Relaxed surfaces of Ra2AuI3 (P21/m)

Miller indices refer to the conventional cell with roughly a = 9.3 Å, b = 5.0 Å, c = 10.8 Å, beta = 84.5°. A slab's termination, or an adsorbate's site, needn't be the most stable one. Unless it was free, the lattice is the bulk crystal's, which may come from another functional.

A (100) slab (4 Au, 12 I and 8 Ra atoms), relaxed in r2SCAN+rVV10:
24
Lattice="4.9883 0 0 0 10.6655 0 0 0 33.7248" pbc="T T F"
I 1.247 3.99 8.194
I 1.247 10.277 8.625
Ra 3.741 1.982 9.824
Ra 1.247 6.953 10.056
Au 3.741 5.232 11.531
I 3.741 8.917 11.904
I 1.247 1.874 12.49
Au 1.247 5.536 13.049
Ra 3.741 3.702 14.481
Ra 1.247 8.624 14.614
I 3.741 0.315 15.493
I 3.741 6.633 16.504
I 1.247 3.138 17.221
I 1.247 9.456 18.232
Ra 3.741 1.147 19.111
Ra 1.247 6.069 19.244
Au 3.741 4.235 20.676
I 3.741 7.897 21.234
I 1.247 0.854 21.82
Au 1.247 4.539 22.194
Ra 3.741 2.818 23.669
Ra 1.247 7.789 23.901
I 3.741 10.159 25.1
I 3.741 5.782 25.531

A (001) slab (4 Au, 12 I and 8 Ra atoms), relaxed in r2SCAN+rVV10:
24
Lattice="4.9883 0 0 0 9.2935 0 0 0 38.4168" pbc="T T F"
I 3.741 3.401 8.24
Ra 1.247 2.414 10.362
I 3.741 8.944 10.45
I 3.741 4.681 12.176
Ra 1.247 7.382 12.525
Au 1.247 1.205 13.667
Au 3.741 9.025 14.169
Ra 3.741 2.883 15.282
I 1.247 5.659 15.615
I 1.247 1.108 17.325
Ra 3.741 7.744 17.401
I 3.741 4.232 18.568
I 1.247 7.114 19.848
Ra 1.247 3.603 21.016
I 3.741 0.945 21.092
I 3.741 5.687 22.802
Ra 1.247 8.464 23.135
Au 1.247 2.321 24.248
Au 3.741 0.848 24.75
Ra 3.741 3.965 25.892
I 1.247 6.665 26.241
I 1.247 2.403 27.967
Ra 3.741 8.932 28.055
I 1.247 7.945 30.177

A (101) slab (4 Au, 12 I and 8 Ra atoms), relaxed in r2SCAN+rVV10:
24
Lattice="4.9883 0 0 0 13.4552 0 0 0 28.7217" pbc="T T F"
I 3.741 6.207 7.859
I 1.247 0.245 8.317
Ra 1.247 3.649 8.292
I 3.741 10.234 8.841
Ra 1.247 8.11 10.09
Au 3.741 3.432 10.382
Ra 3.741 13.346 10.877
Au 1.247 4.819 11.29
I 1.247 11.088 12.127
I 3.741 7.752 12.853
I 1.247 1.604 13.072
Ra 3.741 4.21 13.586
Ra 1.247 9.245 15.136
I 3.741 11.851 15.65
I 1.247 5.703 15.869
I 3.741 2.367 16.595
Au 3.741 8.636 17.432
Ra 1.247 0.109 17.844
Au 1.247 10.023 18.34
Ra 3.741 5.345 18.632
I 1.247 3.221 19.88
Ra 3.741 9.806 20.43
I 3.741 13.211 20.404
I 1.247 7.248 20.863

A (102) slab (6 Au, 18 I and 12 Ra atoms), relaxed in r2SCAN+rVV10:
36
Lattice="4.9883 0 0 0 20.52 0 0 0 32.9183" pbc="T T F"
I 3.741 11.399 8.148
I 3.741 15.744 8.315
Ra 1.247 9.148 9.469
Ra 1.247 13.849 9.701
I 1.247 6.006 10.738
Au 3.741 9.733 11.52
Au 1.247 11.241 11.936
I 3.741 2.949 12.448
I 3.741 14.766 12.405
I 3.741 19.337 13.163
Ra 3.741 6.576 13.253
Ra 1.247 16.9 14.128
Ra 1.247 1.345 14.329
Ra 3.741 11.621 14.267
I 1.247 8.985 14.701
I 1.247 4.91 15.196
I 1.247 13.816 15.898
Au 3.741 17.339 16.348
Au 1.247 19.087 16.57
I 3.741 2.09 17.021
I 3.741 10.996 17.723
I 3.741 6.921 18.217
Ra 3.741 14.562 18.589
Ra 1.247 4.285 18.651
Ra 3.741 19.526 18.791
Ra 1.247 9.33 19.665
I 1.247 17.089 19.755
I 1.247 1.14 20.513
I 1.247 12.957 20.47
Au 3.741 4.666 20.983
Au 1.247 6.173 21.398
I 3.741 9.9 22.181
Ra 3.741 2.057 23.218
Ra 3.741 6.758 23.449
I 1.247 0.163 24.603
I 1.247 4.507 24.77

A (201) slab (6 Au, 18 I and 12 Ra atoms), relaxed in r2SCAN+rVV10 with the first 18 atoms held:
36
Lattice="4.9883 0 0 0 22.4326 0 0 0 31.4478" pbc="T T F"
I 1.247 14.638 12.358
I 1.247 1.807 12.985
Ra 1.247 18.136 13.025
Ra 3.741 4.296 14.025
I 3.741 20.625 14.065
I 3.741 7.795 14.692
Ra 3.741 13.605 14.891
I 1.247 11.083 15.094
Au 3.741 17.087 15.092
I 3.741 1.633 16.354
Au 1.247 18.062 16.356
Ra 1.247 21.544 16.557
I 1.247 4.921 16.756
Ra 1.247 8.42 17.423
I 1.247 14.523 17.383
Ra 3.741 17.013 18.423
I 3.741 10.909 18.463
I 3.741 20.511 19.09
I 1.247 1.719 8.22
Ra 1.247 5.094 8.947
I 3.741 7.636 9.423
I 1.247 20.453 10.335
Ra 3.741 0.596 10.629
Au 3.741 4.12 10.782
I 3.741 11.298 11.683
Au 1.247 5.47 12.113
Ra 1.247 8.96 12.148
Ra 3.741 3.756 19.3
Au 3.741 7.246 19.335
I 1.247 1.418 19.765
Au 1.247 8.596 20.665
Ra 1.247 12.12 20.819
I 3.741 14.696 21.113
I 1.247 5.08 22.024
Ra 3.741 7.622 22.501
I 3.741 10.997 23.228
